Relaxed surfaces of AgPd7Ca8 (Pm-3m)

Miller indices refer to the conventional cell with roughly a = 7.0 Å. A slab's termination, or an adsorbate's site, needn't be the most stable one. Unless it was free, the lattice is the bulk crystal's, which may come from another functional.

A (110) slab (3 Ag, 24 Ca and 21 Pd atoms), relaxed in PBEsol with the first 16 atoms held:
48
Lattice="6.9746 0 0 0 9.8636 0 0 0 27.3875" pbc="T T F"
Ca 1.771 4.932 12.442
Ca 5.204 4.932 12.442
Ca 1.771 0 12.518
Ca 5.204 0 12.518
Pd 0 2.466 12.48
Pd 3.487 2.466 12.48
Pd 0 7.398 12.48
Pd 3.487 7.398 12.48
Pd 0 0 14.946
Pd 3.487 0 14.946
Ca 1.771 2.428 14.946
Ca 5.204 2.428 14.946
Ag 0 4.932 14.946
Pd 3.487 4.932 14.946
Ca 1.771 7.436 14.946
Ca 5.204 7.436 14.946
Ca 1.775 0 7.357
Ca 5.199 0 7.357
Ca 1.746 4.932 7.465
Ca 5.229 4.932 7.465
Pd 0 2.414 7.838
Pd 3.487 2.448 7.806
Pd 3.487 7.415 7.806
Pd 0 7.45 7.838
Ag 0 0 9.83
Pd 3.487 0 9.82
Pd 0 4.932 9.858
Pd 3.487 4.932 9.851
Ca 1.769 2.499 10.061
Ca 5.206 2.499 10.061
Ca 1.769 7.365 10.061
Ca 5.206 7.365 10.061
Ca 1.758 0 17.368
Ca 5.217 0 17.368
Ca 1.781 4.932 17.385
Ca 5.193 4.932 17.385
Pd 0 2.475 17.573
Pd 3.487 2.451 17.559
Pd 0 7.389 17.573
Pd 3.487 7.412 17.559
Pd 3.487 0 19.614
Pd 0 4.932 19.589
Pd 3.487 4.932 19.64
Ag 0 0 19.762
Ca 1.774 2.558 19.965
Ca 5.201 2.558 19.965
Ca 1.774 7.305 19.965
Ca 5.201 7.305 19.965

A (211) slab (4 Ag, 32 Ca and 28 Pd atoms), relaxed in PBEsol with the first 24 atoms held:
64
Lattice="9.8636 0 0 0 12.0804 0 0 0 26.4534" pbc="T T F"
Pd 0 2.013 11.803
Pd 4.932 2.013 11.803
Ca 0 4.987 11.803
Ca 4.932 5.049 11.759
Ag 0 8.054 11.803
Pd 4.932 8.054 11.803
Ca 0 11.12 11.803
Ca 4.932 11.058 11.847
Pd 2.466 0 13.227
Pd 7.398 0 13.227
Ca 2.428 3.005 13.205
Ca 7.436 3.005 13.205
Pd 2.466 6.04 13.227
Pd 7.398 6.04 13.227
Ca 2.504 9.076 13.249
Ca 7.36 9.076 13.249
Ca 0 1.022 14.607
Ca 4.932 0.96 14.65
Pd 0 4.027 14.65
Ag 4.932 4.027 14.65
Ca 0 7.031 14.694
Ca 4.932 7.093 14.65
Pd 0 10.067 14.65
Pd 4.932 10.067 14.65
Ca 2.243 11.577 7.413
Ca 2.453 5.605 7.485
Pd 2.576 2.43 8.011
Pd 2.374 8.557 8.012
Ca 5.104 3.357 8.843
Ca 9.66 9.304 8.825
Ca 9.796 3.217 8.864
Ca 5.003 9.196 8.872
Ag 4.651 0.265 9.01
Pd 4.675 6.262 9.148
Pd 0.227 0.222 9.212
Pd 0.271 6.299 9.217
Pd 2.474 4.318 10.123
Pd 2.457 10.384 10.122
Ca 7.372 6.766 10.167
Ca 7.425 0.793 10.267
Ca 2.455 1.275 10.539
Pd 7.424 3.787 10.538
Ca 2.514 7.293 10.522
Pd 7.362 9.825 10.559
Pd 2.43 2.256 15.894
Ca 7.446 4.787 15.931
Pd 2.492 8.293 15.915
Ca 7.387 10.805 15.915
Ca 2.493 11.288 16.187
Pd 7.389 1.696 16.332
Ca 2.44 5.315 16.286
Pd 7.406 7.763 16.331
Pd 5.203 5.781 17.236
Pd 5.159 11.858 17.242
Pd 9.607 5.819 17.305
Ag 9.583 11.815 17.444
Ca 4.728 2.776 17.628
Ca 0.071 2.884 17.582
Ca 0.172 8.723 17.611
Ca 4.864 8.863 17.59
Pd 7.306 3.523 18.442
Pd 7.508 9.651 18.442
Ca 7.175 0.504 19.041
Ca 7.385 6.475 18.969

A (321) slab (6 Ag, 48 Ca and 42 Pd atoms), relaxed in PBEsol with the first 32 atoms held:
96
Lattice="12.0804 0 0 4.0268 15.0669 0 0 0 25.344" pbc="T T F"
Ca 7.031 5.348 11.238
Pd 4.027 5.381 11.267
Pd 10.067 5.381 11.267
Ca 13.103 5.414 11.296
Pd 6.04 12.914 11.267
Ca 9.014 12.914 11.267
Ag 12.08 12.914 11.267
Ca 15.147 12.914 11.267
Pd 2.013 2.691 12.199
Ca 5.049 2.699 12.156
Pd 8.054 2.691 12.199
Ca 11.058 2.682 12.242
Pd 4.027 10.224 12.199
Pd 10.067 10.224 12.199
Ca 13.103 10.183 12.213
Ca 7.031 10.265 12.184
Pd 0 0 13.131
Pd 6.04 0 13.131
Pd 2.013 7.533 13.131
Ca 4.987 7.533 13.131
Ag 8.054 7.533 13.131
Ca 11.12 7.533 13.131
Ca 7.031 15.034 13.102
Ca 9.076 0.033 13.16
Ca 3.005 4.884 14.049
Ca 5.049 12.385 14.02
Pd 6.04 4.843 14.063
Ca 9.076 4.801 14.077
Pd 12.08 4.843 14.063
Pd 8.054 12.376 14.063
Ca 11.058 12.368 14.106
Pd 14.094 12.376 14.063
Ca 11.498 0.944 7.413
Ca 5.48 1.112 7.512
Ca 7.569 8.684 7.463
Ca 13.335 8.698 7.525
Ag 4.285 8.274 7.73
Pd 10.414 8.335 7.895
Pd 2.371 0.75 7.961
Pd 8.447 0.656 7.971
Ca 13.474 13.18 8.299
Ca 5.387 5.674 8.384
Ca 11.335 5.821 8.401
Ca 7.382 13.262 8.37
Pd 2.312 6.189 8.669
Pd 8.334 6.169 8.7
Pd 4.376 13.661 8.696
Pd 10.443 13.699 8.722
Ca 8.814 3.271 9.17
Ca 10.857 10.818 9.202
Ca 2.911 3.285 9.251
Ca 4.892 10.833 9.277
Pd 5.885 3.095 9.536
Ag 11.906 3.062 9.503
Pd 7.891 10.627 9.55
Pd 13.949 10.628 9.584
Pd 6.226 8.127 9.994
Pd 4.216 0.588 10.113
Pd 10.277 0.605 10.091
Pd 12.248 8.144 10.152
Ca 9.239 8.087 10.435
Ca 1.181 0.511 10.481
Ca 7.185 0.591 10.481
Ca 3.166 8.063 10.466
Ca 6.919 2.145 14.842
Ca 0.809 2.158 14.849
Ca 2.888 9.675 14.858
Ca 8.945 9.725 14.883
Ag 3.826 2.086 15.25
Pd 9.876 2.113 15.214
Pd 5.886 9.6 15.212
Pd 11.931 9.615 15.241
Pd 10.254 7.121 15.748
Pd 4.226 7.089 15.758
Pd 12.234 14.643 15.763
Pd 6.202 14.652 15.758
Ca 15.246 14.537 16.044
Ca 13.3 6.948 16.11
Ca 9.27 14.454 16.141
Ca 7.269 6.9 16.169
Pd 1.734 4.02 16.629
Pd 7.726 4.039 16.635
Pd 9.765 11.585 16.693
Ag 3.675 11.592 16.832
Ca 10.762 4.503 16.95
Ca 6.82 12.011 16.912
Ca 4.716 4.532 17.021
Ca 12.668 12.044 16.987
Pd 5.662 1.963 17.378
Pd 11.701 1.958 17.389
Pd 7.696 9.45 17.39
Pd 13.8 9.527 17.392
Ca 8.618 1.556 17.813
Ca 4.683 8.918 17.837
Ca 10.651 9.065 17.821
Ca 2.496 1.511 17.903

A (221) slab (5 Ag, 40 Ca and 35 Pd atoms), relaxed in PBEsol with the first 28 atoms held:
80
Lattice="9.8636 0 0 4.9318 14.7954 0 0 0 26.6444" pbc="T T F"
Pd 2.466 4.11 11.57
Pd 7.398 4.11 11.57
Ag 4.932 11.508 11.57
Pd 9.864 11.508 11.57
Ca 9.864 5.792 12.124
Ca 4.932 5.766 12.196
Ca 7.436 13.177 12.16
Ca 12.292 13.177 12.16
Pd 0 0 12.732
Pd 4.932 0 12.732
Pd 2.466 7.398 12.732
Pd 7.398 7.398 12.732
Ca 2.504 1.619 13.304
Ca 7.36 1.619 13.304
Ca 4.932 9.004 13.34
Ca 9.864 9.029 13.268
Pd 4.932 3.288 13.894
Ag 9.864 3.288 13.894
Pd 7.398 10.686 13.894
Pd 12.33 10.686 13.894
Ca 9.864 12.367 14.449
Ca 2.504 4.957 14.485
Ca 7.36 4.957 14.485
Ca 4.932 12.342 14.52
Pd 4.932 6.576 15.057
Pd 9.864 6.576 15.057
Pd 7.398 13.973 15.057
Pd 12.33 13.973 15.057
Ca 9.849 7.325 7.573
Ca 7.406 14.684 7.593
Pd 10.081 1.522 8.358
Pd 4.566 1.801 8.442
Pd 7.618 8.999 8.425
Ca 7.496 2.908 8.494
Ca 2.222 3.388 8.547
Pd 11.967 9.151 8.451
Ca 4.924 10.315 8.47
Ca 9.729 10.824 8.59
Ag 4.943 4.576 9.212
Pd 9.755 4.991 9.371
Pd 7.292 12.367 9.379
Pd 12.35 11.947 9.451
Ca 4.68 13.925 9.698
Ca 7.246 6.555 9.807
Ca 2.611 6.672 9.82
Ca 10.091 14.065 9.781
Pd 2.445 0.761 10.246
Pd 9.827 8.183 10.253
Pd 7.44 0.928 10.565
Pd 4.973 8.316 10.568
Ca 9.903 2.438 11.004
Ca 4.887 2.42 11.109
Ca 12.251 9.795 11.123
Ca 7.464 9.853 11.059
Ca 4.976 0.864 15.527
Ca 7.35 8.186 15.544
Ca 12.384 8.257 15.504
Ca 9.82 0.77 15.568
Pd 2.435 2.335 16.071
Ag 9.786 9.754 16.271
Pd 7.442 2.541 16.382
Pd 4.977 9.9 16.363
Ca 4.739 4.071 16.814
Ca 12.207 11.472 16.824
Ca 7.515 11.628 16.83
Ca 10.175 4.176 16.925
Pd 2.528 6.126 17.214
Pd 9.834 13.511 17.209
Pd 7.558 5.706 17.256
Pd 4.96 13.081 17.286
Ca 5.129 7.291 18.042
Ca 12.478 14.667 18.028
Ca 2.289 0.201 18.065
Pd 7.306 9.118 18.138
Pd 9.602 1.727 18.187
Ca 9.877 7.506 18.205
Pd 12.683 8.924 18.155
Ag 5.097 1.461 18.387
Ca 7.487 3.468 19.031
Ca 4.966 10.729 19.039
